Relaxed structures: BaPo

In BaPo, a fraction x of the Po atoms was replaced by Te. Every composition used one cell of 8 atoms with 4 of these sites, and the atoms and the lattice relaxed.

BaPo (Fm-3m), relaxed in optPBE-vdW (VASP):
{"group": "Fm-3m", "cell": {"a": 7.212}, "sites": [["Ba", "4a", 0, 0, 0], ["Po", "4b", 0, 0, 0.5]]}

BaPo (Fm-3m), relaxed in LDA+SOC (VASP):
{"group": "Fm-3m", "cell": {"a": 7.019}, "sites": [["Ba", "4a", 0, 0, 0], ["Po", "4b", 0, 0, 0.5]]}

BaPo (Fm-3m), relaxed in r2SCAN+D4 (our DFT code):
{"group": "Fm-3m", "cell": {"a": 7.178}, "sites": [["Ba", "4a", 0, 0, 0], ["Po", "4b", 0, 0, 0.5]]}

BaPo (Fm-3m), relaxed in PBEsol0 (VASP):
{"group": "Fm-3m", "cell": {"a": 7.076}, "sites": [["Ba", "4a", 0, 0, 0], ["Po", "4b", 0, 0, 0.5]]}

Ba4Po3Te (Pm-3m), relaxed in PBEsol (our DFT code):
{"group": "Pm-3m", "cell": {"a": 7.049}, "sites": [["Ba", "1a", 0, 0, 0], ["Ba", "3c", 0, 0.5, 0.5], ["Po", "3d", 0, 0, 0.5], ["Te", "1b", 0.5, 0.5, 0.5]]}

Ba4Po3Te (Pm-3m), relaxed in optPBE-vdW (VASP):
{"group": "Pm-3m", "cell": {"a": 7.177}, "sites": [["Ba", "1a", 0, 0, 0], ["Ba", "3c", 0, 0.5, 0.5], ["Po", "3d", 0, 0, 0.5], ["Te", "1b", 0.5, 0.5, 0.5]]}

Ba4Po3Te (Pm-3m), relaxed in HSE06 (our DFT code):
{"group": "Pm-3m", "cell": {"a": 7.149}, "sites": [["Ba", "1a", 0, 0, 0], ["Ba", "3c", 0, 0.5, 0.5], ["Po", "3d", 0, 0, 0.5], ["Te", "1b", 0.5, 0.5, 0.5]]}

Ba2PoTe (P4/mmm), relaxed in r2SCAN (our DFT code):
{"group": "P4/mmm", "cell": {"a": 5.046, "c": 7.136}, "sites": [["Ba", "1a", 0, 0, 0], ["Ba", "1d", 0.5, 0.5, 0.5], ["Po", "1c", 0.5, 0.5, 0], ["Te", "1b", 0, 0, 0.5]]}

Ba2PoTe (P4/mmm), relaxed in PBEsol (our DFT code):
{"group": "P4/mmm", "cell": {"a": 4.96, "c": 7.015}, "sites": [["Ba", "1a", 0, 0, 0], ["Ba", "1d", 0.5, 0.5, 0.5], ["Po", "1c", 0.5, 0.5, 0], ["Te", "1b", 0, 0, 0.5]]}

Ba2PoTe (P4/mmm), relaxed in optPBE-vdW (VASP):
{"group": "P4/mmm", "cell": {"a": 5.051, "c": 7.143}, "sites": [["Ba", "1a", 0, 0, 0], ["Ba", "1d", 0.5, 0.5, 0.5], ["Po", "1c", 0.5, 0.5, 0], ["Te", "1b", 0, 0, 0.5]]}

Ba2PoTe (P4/mmm), relaxed in LDA+SOC (VASP):
{"group": "P4/mmm", "cell": {"a": 4.913, "c": 6.948}, "sites": [["Ba", "1a", 0, 0, 0], ["Ba", "1d", 0.5, 0.5, 0.5], ["Po", "1c", 0.5, 0.5, 0], ["Te", "1b", 0, 0, 0.5]]}

Ba2PoTe (P4/mmm), relaxed in r2SCAN+D4 (our DFT code):
{"group": "P4/mmm", "cell": {"a": 5.027, "c": 7.109}, "sites": [["Ba", "1a", 0, 0, 0], ["Ba", "1d", 0.5, 0.5, 0.5], ["Po", "1c", 0.5, 0.5, 0], ["Te", "1b", 0, 0, 0.5]]}

Ba2PoTe (P4/mmm), relaxed in PBEsol0 (VASP):
{"group": "P4/mmm", "cell": {"a": 4.959, "c": 7.013}, "sites": [["Ba", "1a", 0, 0, 0], ["Ba", "1d", 0.5, 0.5, 0.5], ["Po", "1c", 0.5, 0.5, 0], ["Te", "1b", 0, 0, 0.5]]}

Ba2PoTe (P4/mmm), relaxed in HSE06 (our DFT code):
{"group": "P4/mmm", "cell": {"a": 5.031, "c": 7.115}, "sites": [["Ba", "1a", 0, 0, 0], ["Ba", "1d", 0.5, 0.5, 0.5], ["Po", "1c", 0.5, 0.5, 0], ["Te", "1b", 0, 0, 0.5]]}

Ba4PoTe3 (Pm-3m), relaxed in PBEsol (our DFT code):
{"group": "Pm-3m", "cell": {"a": 6.98}, "sites": [["Ba", "1b", 0.5, 0.5, 0.5], ["Ba", "3d", 0, 0, 0.5], ["Po", "1a", 0, 0, 0], ["Te", "3c", 0, 0.5, 0.5]]}

Ba4PoTe3 (Pm-3m), relaxed in optPBE-vdW (VASP):
{"group": "Pm-3m", "cell": {"a": 7.109}, "sites": [["Ba", "1b", 0.5, 0.5, 0.5], ["Ba", "3d", 0, 0, 0.5], ["Po", "1a", 0, 0, 0], ["Te", "3c", 0, 0.5, 0.5]]}

Ba4PoTe3 (Pm-3m), relaxed in HSE06 (our DFT code):
{"group": "Pm-3m", "cell": {"a": 7.08}, "sites": [["Ba", "1b", 0.5, 0.5, 0.5], ["Ba", "3d", 0, 0, 0.5], ["Po", "1a", 0, 0, 0], ["Te", "3c", 0, 0.5, 0.5]]}

BaTe (Fm-3m), relaxed in optPBE-vdW (VASP):
{"group": "Fm-3m", "cell": {"a": 7.074}, "sites": [["Ba", "4a", 0, 0, 0], ["Te", "4b", 0, 0, 0.5]]}

BaTe (Fm-3m), relaxed in PBEsol0 (VASP):
{"group": "Fm-3m", "cell": {"a": 6.947}, "sites": [["Ba", "4a", 0, 0, 0], ["Te", "4b", 0, 0, 0.5]]}
